Relaxed structures from a DFT study of H2O adsorbed on Si-terminated CoSi2(111)

They can include metastable forms and reference structures, such as a clean host or a free molecule. Learned potentials proposed many of the starting structures, and made any amorphous part.

A slab (Co36H2OSi72), relaxed in rev-vdW-DF2 with the first 54 atoms held:
111
Lattice="11.3475 0 0 -5.6737 9.8272 0 0 0 27.5" pbc="T T F"
Si 0 2.184 6
Si 3.783 2.184 6
Si 7.565 2.184 6
Si -1.891 5.46 6
Si 1.891 5.46 6
Si 5.674 5.46 6
Si -3.782 8.735 6
Si 0 8.735 6
Si 3.783 8.735 6
Co 1.891 1.092 6.772
Co 5.674 1.092 6.772
Co 9.456 1.092 6.772
Co 0 4.368 6.772
Co 3.783 4.368 6.772
Co 7.565 4.368 6.772
Co -1.891 7.643 6.772
Co 1.891 7.643 6.772
Co 5.674 7.643 6.772
Si 0 0 7.544
Si 3.783 0 7.544
Si 7.565 0 7.544
Si -1.891 3.276 7.544
Si 1.891 3.276 7.544
Si 5.674 3.276 7.544
Si -3.783 6.552 7.544
Si 0 6.552 7.544
Si 3.783 6.552 7.544
Si 1.891 1.092 9.088
Si 5.674 1.092 9.088
Si 9.456 1.092 9.088
Si 0 4.368 9.088
Si 3.783 4.368 9.088
Si 7.565 4.368 9.088
Si -1.891 7.643 9.088
Si 1.891 7.643 9.088
Si 5.674 7.643 9.088
Co 0 0 9.861
Co 3.783 0 9.861
Co 7.565 0 9.861
Co -1.891 3.276 9.861
Co 1.891 3.276 9.861
Co 5.674 3.276 9.861
Co -3.783 6.552 9.861
Co 0 6.552 9.861
Co 3.783 6.552 9.861
Si 0 2.184 10.633
Si 3.783 2.184 10.633
Si 7.565 2.184 10.633
Si -1.891 5.46 10.633
Si 1.891 5.46 10.633
Si 5.674 5.46 10.633
Si -3.782 8.735 10.633
Si 0 8.735 10.633
Si 3.783 8.735 10.633
Si -1.855 3.255 12.193
Si 1.928 3.254 12.192
Si 5.707 3.257 12.193
Si -3.748 6.531 12.196
Si 0.036 6.529 12.193
Si 3.816 6.531 12.193
Si -5.64 9.808 12.193
Si -1.858 9.807 12.193
Si 1.924 9.808 12.189
Co 0.035 2.167 12.936
Co 3.814 2.165 12.936
Co 7.596 2.168 12.936
Co -1.858 5.44 12.941
Co 1.923 5.437 12.936
Co 5.704 5.443 12.941
Co -3.753 8.717 12.941
Co 0.029 8.716 12.936
Co 3.813 8.717 12.939
Si 1.919 1.077 13.715
Si 5.704 1.074 13.707
Si 9.481 1.076 13.702
Si 0.027 4.351 13.717
Si 3.808 4.35 13.715
Si 7.591 4.354 13.711
Si -1.867 7.627 13.711
Si 1.917 7.629 13.701
Si 5.698 7.629 13.714
Si 0.033 2.17 15.252
Si 3.813 2.165 15.254
Si 7.593 2.18 15.254
Si -1.863 5.442 15.262
Si 1.919 5.435 15.252
Si 5.699 5.444 15.261
Si -3.757 8.72 15.261
Si 0.017 8.712 15.255
Si 3.809 8.719 15.259
Co 1.921 1.076 16.018
Co 5.709 1.071 16.008
Co 9.479 1.081 15.999
Co 3.81 4.348 16.018
Co 0.025 4.352 16.023
Co 7.589 4.358 16.015
Co -1.871 7.627 16.015
Co 1.911 7.626 15.997
Co 5.696 7.63 16.019
Si -1.873 3.257 16.692
Si 1.913 3.262 16.696
Si 5.696 3.256 16.695
Si -3.765 6.541 16.697
Si 0.025 6.543 16.691
Si 3.792 6.537 16.687
Si -5.658 9.825 16.688
Si -1.863 9.817 16.695
Si 1.912 9.815 16.677
O 2.253 9.588 18.748
H 8.832 0.134 18.842
H 2.35 8.611 18.817

A slab (Co36H2OSi72), relaxed in rev-vdW-DF2 with the first 54 atoms held:
111
Lattice="11.3475 0 0 -5.6737 9.8272 0 0 0 27.5" pbc="T T F"
Si 0 2.184 6
Si 3.783 2.184 6
Si 7.565 2.184 6
Si -1.891 5.46 6
Si 1.891 5.46 6
Si 5.674 5.46 6
Si -3.782 8.735 6
Si 0 8.735 6
Si 3.783 8.735 6
Co 1.891 1.092 6.772
Co 5.674 1.092 6.772
Co 9.456 1.092 6.772
Co 0 4.368 6.772
Co 3.783 4.368 6.772
Co 7.565 4.368 6.772
Co -1.891 7.643 6.772
Co 1.891 7.643 6.772
Co 5.674 7.643 6.772
Si 0 0 7.544
Si 3.783 0 7.544
Si 7.565 0 7.544
Si -1.891 3.276 7.544
Si 1.891 3.276 7.544
Si 5.674 3.276 7.544
Si -3.783 6.552 7.544
Si 0 6.552 7.544
Si 3.783 6.552 7.544
Si 1.891 1.092 9.088
Si 5.674 1.092 9.088
Si 9.456 1.092 9.088
Si 0 4.368 9.088
Si 3.783 4.368 9.088
Si 7.565 4.368 9.088
Si -1.891 7.643 9.088
Si 1.891 7.643 9.088
Si 5.674 7.643 9.088
Co 0 0 9.861
Co 3.783 0 9.861
Co 7.565 0 9.861
Co -1.891 3.276 9.861
Co 1.891 3.276 9.861
Co 5.674 3.276 9.861
Co -3.783 6.552 9.861
Co 0 6.552 9.861
Co 3.783 6.552 9.861
Si 0 2.184 10.633
Si 3.783 2.184 10.633
Si 7.565 2.184 10.633
Si -1.891 5.46 10.633
Si 1.891 5.46 10.633
Si 5.674 5.46 10.633
Si -3.782 8.735 10.633
Si 0 8.735 10.633
Si 3.783 8.735 10.633
Si -1.859 3.257 12.189
Si 1.925 3.257 12.193
Si 5.706 3.256 12.193
Si -3.749 6.533 12.193
Si 0.037 6.531 12.193
Si 3.819 6.53 12.192
Si -5.641 9.807 12.193
Si -1.857 9.807 12.196
Si 1.927 9.805 12.193
Co 0.03 2.166 12.939
Co 3.811 2.166 12.941
Co 7.594 2.164 12.936
Co -1.86 5.444 12.936
Co 1.927 5.443 12.936
Co 5.706 5.441 12.936
Co -3.753 8.719 12.941
Co 0.033 8.716 12.941
Co 3.814 8.713 12.936
Si 1.916 1.077 13.714
Si 5.698 1.076 13.711
Si 9.482 1.078 13.702
Si 0.025 4.352 13.702
Si 3.81 4.354 13.715
Si 7.595 4.35 13.707
Si -1.865 7.63 13.711
Si 1.919 7.627 13.717
Si 5.7 7.626 13.715
Si 0.026 2.168 15.259
Si 3.808 2.169 15.261
Si 7.582 2.161 15.254
Si 1.925 5.447 15.252
Si 5.705 5.441 15.254
Si -1.863 5.456 15.255
Si -3.757 8.72 15.261
Si 0.029 8.718 15.262
Si 3.81 8.712 15.252
Co 1.914 1.079 16.019
Co 5.694 1.075 16.015
Co 9.476 1.076 15.998
Co 7.6 4.347 16.008
Co 0.024 4.358 15.998
Co 3.812 4.353 16.018
Co -1.867 7.634 16.015
Co 1.917 7.628 16.023
Co 5.702 7.625 16.018
Si -1.87 3.263 16.677
Si 1.907 3.274 16.688
Si 5.702 3.265 16.695
Si -3.76 6.532 16.696
Si 0.019 6.534 16.692
Si 3.804 6.539 16.696
Si -5.664 9.814 16.687
Si -1.874 9.817 16.697
Si 1.916 9.82 16.692
O -1.515 3.058 18.747
H 9.936 2.083 18.831
H -0.61 3.438 18.825

A slab (Co36H2OSi72), relaxed in rev-vdW-DF2 with the first 54 atoms held:
111
Lattice="11.3475 0 0 -5.6737 9.8272 0 0 0 27.5" pbc="T T F"
Si 0 2.184 6
Si 3.783 2.184 6
Si 7.565 2.184 6
Si -1.891 5.46 6
Si 1.891 5.46 6
Si 5.674 5.46 6
Si -3.782 8.735 6
Si 0 8.735 6
Si 3.783 8.735 6
Co 1.891 1.092 6.772
Co 5.674 1.092 6.772
Co 9.456 1.092 6.772
Co 0 4.368 6.772
Co 3.783 4.368 6.772
Co 7.565 4.368 6.772
Co -1.891 7.643 6.772
Co 1.891 7.643 6.772
Co 5.674 7.643 6.772
Si 0 0 7.544
Si 3.783 0 7.544
Si 7.565 0 7.544
Si -1.891 3.276 7.544
Si 1.891 3.276 7.544
Si 5.674 3.276 7.544
Si -3.783 6.552 7.544
Si 0 6.552 7.544
Si 3.783 6.552 7.544
Si 1.891 1.092 9.088
Si 5.674 1.092 9.088
Si 9.456 1.092 9.088
Si 0 4.368 9.088
Si 3.783 4.368 9.088
Si 7.565 4.368 9.088
Si -1.891 7.643 9.088
Si 1.891 7.643 9.088
Si 5.674 7.643 9.088
Co 0 0 9.861
Co 3.783 0 9.861
Co 7.565 0 9.861
Co -1.891 3.276 9.861
Co 1.891 3.276 9.861
Co 5.674 3.276 9.861
Co -3.783 6.552 9.861
Co 0 6.552 9.861
Co 3.783 6.552 9.861
Si 0 2.184 10.633
Si 3.783 2.184 10.633
Si 7.565 2.184 10.633
Si -1.891 5.46 10.633
Si 1.891 5.46 10.633
Si 5.674 5.46 10.633
Si -3.782 8.735 10.633
Si 0 8.735 10.633
Si 3.783 8.735 10.633
Si -1.858 3.255 12.192
Si 1.927 3.256 12.193
Si 5.707 3.254 12.192
Si -3.749 6.53 12.193
Si 0.035 6.531 12.195
Si 3.818 6.531 12.193
Si -5.638 9.808 12.189
Si -1.855 9.808 12.193
Si 1.926 9.807 12.192
Co 0.033 2.168 12.936
Co 3.814 2.165 12.936
Co 7.593 2.166 12.936
Co -1.861 5.44 12.94
Co 1.924 5.442 12.942
Co 5.705 5.437 12.936
Co -3.748 8.716 12.936
Co 0.033 8.717 12.941
Co 3.815 8.717 12.939
Si 1.914 1.074 13.708
Si 5.699 1.077 13.715
Si 9.484 1.077 13.702
Si 0.026 4.354 13.712
Si 3.809 4.35 13.716
Si 7.59 4.351 13.716
Si -1.864 7.627 13.712
Si 1.919 7.629 13.714
Si 5.701 7.629 13.701
Si 0.025 2.18 15.254
Si 3.805 2.166 15.254
Si 7.585 2.171 15.252
Si -1.865 5.443 15.259
Si 1.921 5.444 15.263
Si 5.7 5.436 15.252
Si -3.747 8.712 15.254
Si 0.029 8.72 15.261
Si 3.809 8.72 15.26
Co 1.906 1.071 16.008
Co 5.695 1.076 16.018
Co 9.482 1.082 15.999
Co 3.806 4.348 16.02
Co 0.026 4.358 16.016
Co 7.59 4.352 16.021
Co -1.862 7.627 16.016
Co 1.918 7.629 16.018
Co 5.703 7.627 15.998
Si -1.871 3.259 16.692
Si 1.908 3.255 16.695
Si 5.693 3.263 16.697
Si -3.768 6.542 16.691
Si 0.022 6.54 16.697
Si 3.812 6.539 16.688
Si -5.654 9.815 16.678
Si -1.88 9.818 16.694
Si 1.915 9.824 16.69
O 5.343 9.597 18.749
H 10.113 0.151 18.835
H 5.236 8.621 18.822

A slab (Co36H2OSi72), relaxed in rev-vdW-DF2 with the first 54 atoms held:
111
Lattice="11.3475 0 0 -5.6737 9.8272 0 0 0 27.5" pbc="T T F"
Si 0 2.184 6
Si 3.783 2.184 6
Si 7.565 2.184 6
Si -1.891 5.46 6
Si 1.891 5.46 6
Si 5.674 5.46 6
Si -3.782 8.735 6
Si 0 8.735 6
Si 3.783 8.735 6
Co 1.891 1.092 6.772
Co 5.674 1.092 6.772
Co 9.456 1.092 6.772
Co 0 4.368 6.772
Co 3.783 4.368 6.772
Co 7.565 4.368 6.772
Co -1.891 7.643 6.772
Co 1.891 7.643 6.772
Co 5.674 7.643 6.772
Si 0 0 7.544
Si 3.783 0 7.544
Si 7.565 0 7.544
Si -1.891 3.276 7.544
Si 1.891 3.276 7.544
Si 5.674 3.276 7.544
Si -3.783 6.552 7.544
Si 0 6.552 7.544
Si 3.783 6.552 7.544
Si 1.891 1.092 9.088
Si 5.674 1.092 9.088
Si 9.456 1.092 9.088
Si 0 4.368 9.088
Si 3.783 4.368 9.088
Si 7.565 4.368 9.088
Si -1.891 7.643 9.088
Si 1.891 7.643 9.088
Si 5.674 7.643 9.088
Co 0 0 9.861
Co 3.783 0 9.861
Co 7.565 0 9.861
Co -1.891 3.276 9.861
Co 1.891 3.276 9.861
Co 5.674 3.276 9.861
Co -3.783 6.552 9.861
Co 0 6.552 9.861
Co 3.783 6.552 9.861
Si 0 2.184 10.633
Si 3.783 2.184 10.633
Si 7.565 2.184 10.633
Si -1.891 5.46 10.633
Si 1.891 5.46 10.633
Si 5.674 5.46 10.633
Si -3.782 8.735 10.633
Si 0 8.735 10.633
Si 3.783 8.735 10.633
Si -1.856 3.257 12.189
Si 1.927 3.256 12.193
Si 5.709 3.256 12.192
Si -3.75 6.531 12.192
Si 0.036 6.532 12.193
Si 3.815 6.53 12.192
Si -5.641 9.806 12.193
Si -1.856 9.807 12.195
Si 1.927 9.807 12.193
Co 0.034 2.165 12.936
Co 3.815 2.166 12.942
Co 7.597 2.166 12.939
Co -1.859 5.444 12.936
Co 1.922 5.441 12.936
Co 5.701 5.442 12.935
Co -3.753 8.716 12.94
Co 0.033 8.718 12.942
Co 3.813 8.713 12.936
Si 1.918 1.076 13.712
Si 5.701 1.077 13.714
Si 9.483 1.077 13.701
Si 0.023 4.35 13.708
Si 3.807 4.353 13.715
Si 7.592 4.353 13.701
Si -1.865 7.63 13.712
Si 1.918 7.626 13.716
Si 5.698 7.627 13.715
Si 0.036 2.161 15.254
Si 3.811 2.169 15.261
Si 7.592 2.169 15.26
Si 1.913 5.442 15.254
Si 5.693 5.447 15.252
Si -1.867 5.456 15.254
Si -3.756 8.719 15.259
Si 0.029 8.72 15.262
Si 3.808 8.712 15.252
Co 1.92 1.076 16.017
Co 5.7 1.078 16.018
Co 9.485 1.076 15.998
Co 0.014 4.347 16.008
Co 3.803 4.353 16.018
Co 7.59 4.359 15.997
Co -1.865 7.634 16.016
Co 1.914 7.625 16.02
Co 5.699 7.629 16.021
Si -1.872 3.264 16.677
Si 1.902 3.267 16.694
Si 5.697 3.273 16.69
Si -3.762 6.535 16.692
Si 0.016 6.531 16.695
Si 3.801 6.539 16.697
Si -5.66 9.818 16.691
Si -1.87 9.817 16.698
Si 1.92 9.816 16.688
O 9.113 3.058 18.746
H 9.002 2.083 18.828
H 8.21 3.444 18.822

A slab (Co36H2OSi72), relaxed in rev-vdW-DF2 with the first 54 atoms held:
111
Lattice="11.3475 0 0 -5.6737 9.8272 0 0 0 27.5" pbc="T T F"
Si 0 2.184 6
Si 3.783 2.184 6
Si 7.565 2.184 6
Si -1.891 5.46 6
Si 1.891 5.46 6
Si 5.674 5.46 6
Si -3.782 8.735 6
Si 0 8.735 6
Si 3.783 8.735 6
Co 1.891 1.092 6.772
Co 5.674 1.092 6.772
Co 9.456 1.092 6.772
Co 0 4.368 6.772
Co 3.783 4.368 6.772
Co 7.565 4.368 6.772
Co -1.891 7.643 6.772
Co 1.891 7.643 6.772
Co 5.674 7.643 6.772
Si 0 0 7.544
Si 3.783 0 7.544
Si 7.565 0 7.544
Si -1.891 3.276 7.544
Si 1.891 3.276 7.544
Si 5.674 3.276 7.544
Si -3.783 6.552 7.544
Si 0 6.552 7.544
Si 3.783 6.552 7.544
Si 1.891 1.092 9.088
Si 5.674 1.092 9.088
Si 9.456 1.092 9.088
Si 0 4.368 9.088
Si 3.783 4.368 9.088
Si 7.565 4.368 9.088
Si -1.891 7.643 9.088
Si 1.891 7.643 9.088
Si 5.674 7.643 9.088
Co 0 0 9.861
Co 3.783 0 9.861
Co 7.565 0 9.861
Co -1.891 3.276 9.861
Co 1.891 3.276 9.861
Co 5.674 3.276 9.861
Co -3.783 6.552 9.861
Co 0 6.552 9.861
Co 3.783 6.552 9.861
Si 0 2.184 10.633
Si 3.783 2.184 10.633
Si 7.565 2.184 10.633
Si -1.891 5.46 10.633
Si 1.891 5.46 10.633
Si 5.674 5.46 10.633
Si -3.782 8.735 10.633
Si 0 8.735 10.633
Si 3.783 8.735 10.633
Si -1.858 3.256 12.189
Si 1.925 3.257 12.193
Si 5.707 3.255 12.193
Si -3.749 6.532 12.193
Si 0.037 6.531 12.193
Si 3.819 6.53 12.192
Si -5.641 9.807 12.193
Si -1.857 9.807 12.196
Si 1.927 9.805 12.193
Co 0.031 2.166 12.939
Co 3.811 2.166 12.941
Co 7.594 2.164 12.936
Co -1.86 5.444 12.936
Co 1.926 5.442 12.936
Co 5.706 5.441 12.936
Co -3.753 8.719 12.941
Co 0.033 8.716 12.941
Co 3.814 8.712 12.936
Si 1.916 1.077 13.714
Si 5.698 1.076 13.711
Si 9.482 1.077 13.701
Si 0.025 4.352 13.702
Si 3.81 4.353 13.715
Si 7.595 4.35 13.707
Si -1.865 7.63 13.711
Si 1.919 7.627 13.717
Si 5.7 7.626 13.715
Si 0.026 2.168 15.259
Si 3.808 2.169 15.261
Si 7.582 2.16 15.255
Si 1.925 5.446 15.252
Si 5.705 5.441 15.254
Si -1.863 5.456 15.254
Si -3.757 8.72 15.261
Si 0.029 8.718 15.262
Si 3.81 8.711 15.252
Co 1.914 1.078 16.019
Co 5.694 1.075 16.015
Co 9.476 1.075 15.997
Co 7.6 4.347 16.008
Co 0.023 4.357 15.999
Co 3.812 4.352 16.018
Co -1.867 7.633 16.015
Co 1.917 7.628 16.023
Co 5.701 7.624 16.018
Si -1.87 3.263 16.677
Si 1.907 3.273 16.688
Si 5.702 3.265 16.696
Si -3.76 6.532 16.696
Si 0.018 6.533 16.692
Si 3.804 6.538 16.696
Si -5.664 9.813 16.687
Si -1.874 9.816 16.697
Si 1.916 9.819 16.692
O -1.527 3.041 18.75
H 9.917 2.063 18.823
H -0.621 3.413 18.84
